Relaxed point defects in AgNd5Te4 (Immm)

Each is one defect in a periodic cell, named by the atoms that it adds and removes. Nearby atoms may have rearranged, and its site needn't be the most stable one. Unless it was free, the lattice is the bulk crystal's, which may come from another functional.

One Ag vacancy (Ag4Nd25Te20), relaxed in r2SCAN+rVV10:
49
Lattice="8.7572 -6.3254 0 -2.1893 3.1627 -11.2324 8.7572 12.6509 -22.4648" pbc="T T T"
Nd 13.14 9.488 -31.599
Te 8.749 12.661 -31.432
Te 10.959 9.491 -29.295
Nd 6.563 12.653 -29.174
Nd 8.773 9.489 -26.987
Nd 13.145 9.489 -26.991
Te 13.141 6.326 -26.863
Te 8.753 12.65 -26.863
Te 6.582 9.493 -24.74
Te 10.947 9.494 -24.73
Nd 10.941 6.323 -24.555
Nd 15.322 6.322 -24.559
Ag 8.743 6.344 -22.462
Ag 13.164 6.32 -22.463
Nd 4.393 9.494 -22.469
Nd 8.75 9.454 -22.465
Nd 6.57 6.328 -20.351
Nd 10.948 6.328 -20.368
Te 10.952 3.164 -20.196
Te 6.575 9.496 -20.196
Nd 8.756 3.163 -17.951
Te 4.376 6.328 -18.044
Te 8.763 6.326 -18.045
Nd 13.147 3.167 -17.942
Nd 2.179 6.321 -15.755
Te 6.562 3.163 -15.652
Te 10.949 3.16 -15.653
Nd 6.569 6.325 -15.746
Te 8.75 -0.008 -13.502
Te 4.373 6.324 -13.501
Nd 4.377 3.16 -13.329
Nd 8.755 3.16 -13.346
Nd 6.575 0.035 -11.232
Nd 10.932 -0.006 -11.228
Ag 6.582 3.144 -11.236
Ag 2.161 3.168 -11.235
Nd 0.003 3.166 -9.138
Nd 4.384 3.166 -9.142
Te 4.378 -0.006 -8.967
Te 8.743 -0.005 -8.957
Te 6.572 -3.162 -6.835
Te 2.184 3.162 -6.834
Nd 2.18 -0.001 -6.706
Nd 6.553 -0.001 -6.71
Nd 8.762 -3.164 -4.523
Te 4.366 -0.002 -4.402
Te 6.576 -3.173 -2.265
Nd 2.185 0 -2.099
Nd 4.379 -3.163 0

One Te vacancy (Ag5Nd25Te19), relaxed in r2SCAN+rVV10:
49
Lattice="8.7572 -6.3254 0 -2.1893 3.1627 -11.2324 8.7572 12.6509 -22.4648" pbc="T T T"
Nd 13.135 9.505 -31.571
Te 8.817 12.648 -31.477
Te 10.993 9.486 -29.216
Nd 6.592 12.665 -29.218
Te 13.153 6.326 -26.904
Nd 8.773 9.507 -26.942
Nd 13.194 9.484 -26.917
Te 8.741 12.663 -26.888
Te 10.968 9.476 -24.714
Te 6.566 9.556 -24.725
Nd 10.94 6.303 -24.599
Nd 15.315 6.44 -24.571
Ag 8.782 6.327 -22.46
Ag 13.143 6.321 -22.481
Nd 4.373 9.488 -22.464
Nd 8.767 9.494 -22.468
Nd 6.573 6.33 -20.371
Nd 10.975 6.321 -20.334
Te 10.939 3.156 -20.193
Te 6.57 9.494 -20.208
Nd 8.698 3.166 -17.989
Nd 13.148 3.163 -17.953
Te 4.373 6.323 -18.031
Te 8.766 6.333 -18.038
Te 6.567 3.169 -15.651
Te 10.924 3.164 -15.685
Nd 2.172 6.311 -15.707
Nd 6.573 6.327 -15.737
Te 8.732 0.009 -13.477
Te 4.382 6.258 -13.498
Nd 4.383 3.046 -13.347
Nd 8.761 3.181 -13.335
Nd 6.462 0.007 -11.309
Nd 10.942 -0.01 -11.238
Ag 2.201 3.144 -11.247
Ag 6.532 3.158 -11.228
Nd -0.001 3.162 -9.119
Nd 4.351 3.151 -9.082
Te 8.693 0.003 -9.026
Te 4.37 0.003 -8.95
Te 6.571 -3.161 -6.802
Te 2.135 3.166 -6.753
Nd 2.191 0.001 -6.699
Nd 6.563 -0.01 -6.713
Nd 8.703 -3.152 -4.454
Te 4.385 -0.007 -4.415
Nd 2.183 -0.001 -2.137
Nd 4.477 -3.174 -0.078
Ag 8.745 -6.309 -0.009
